Relaxed crystal structures

Ti4SnSe8 (P-3m1), relaxed in r2SCAN+rVV10:
{"group": "P-3m1", "cell": {"a": 7.138, "c": 7.176}, "sites": [["Ti", "1a", 0, 0, 0], ["Ti", "3e", 0.5, 0, 0], ["Sn", "1b", 0, 0, 0.5], ["Se", "2d", "1/3", "2/3", 0.7894], ["Se", "6i", 0.1684, 0.8316, 0.2145]]}

Rb2Ti2Se5 (C2/c), relaxed in r2SCAN+rVV10:
{"group": "C2/c", "cell": {"a": 10.992, "b": 7.877, "c": 12.483, "beta": 109.01}, "sites": [["Rb", "8f", 0.2207, 0.1629, 0.3153], ["Ti", "8f", 0.0982, 0.3485, 0.9412], ["Se", "4e", 0, 0.7859, 0.25], ["Se", "8f", 0.0079, 0.3685, 0.1024], ["Se", "8f", 0.188, 0.0592, 0.0356]]}

Rb2Ti2Se5 (C2/m), relaxed in r2SCAN+rVV10:
{"group": "C2/m", "cell": {"a": 13.745, "b": 5.064, "c": 8.271, "beta": 100.98}, "sites": [["Rb", "4i", 0.4165, 0, 0.1834], ["Ti", "4i", 0.1551, 0, 0.3953], ["Se", "2c", 0, 0, 0.5], ["Se", "4i", 0.1341, 0, 0.1149], ["Se", "4i", 0.3292, 0, 0.5482]]}
